Relaxed structures from a DFT study of gaseous In(OMe); name: methoxoindium

They can include metastable forms and fragments. An ion may have rearranged or come apart. Learned potentials proposed many of the starting structures.

The neutral form of In(OMe) (1 C, 3 H, 1 In and 1 O atoms, singlet), relaxed in ωB97X-D3(BJ):
6
pbc="F F F"
In 2.496 0.799 -0.51
C -0.527 -0.168 0.127
O 0.598 0.161 -0.633
H -1.39 0.445 -0.167
H -0.371 -0.018 1.206
H -0.805 -1.22 -0.021

The cation of In(OMe) (1 C, 3 H, 1 In and 1 O atoms, charge +1, doublet), relaxed in ωB97X-D3(BJ):
6
pbc="F F F"
In 2.869 0.666 -0.99
C -0.59 -0.196 0.213
O 0.524 0.523 -0.119
H -1.41 0.189 -0.426
H -0.911 0.094 1.227
H -0.482 -1.277 0.095

The anion of In(OMe) (1 C, 3 H, 1 In and 1 O atoms, charge -1, doublet), relaxed in ωB97X-D3(BJ):
6
pbc="F F F"
In -1.073 -1.143 -2.031
C 0.207 0.233 0.431
O 0.379 -0.13 -0.897
H -0.779 -0.057 0.84
H 0.297 1.327 0.572
H 0.969 -0.23 1.086
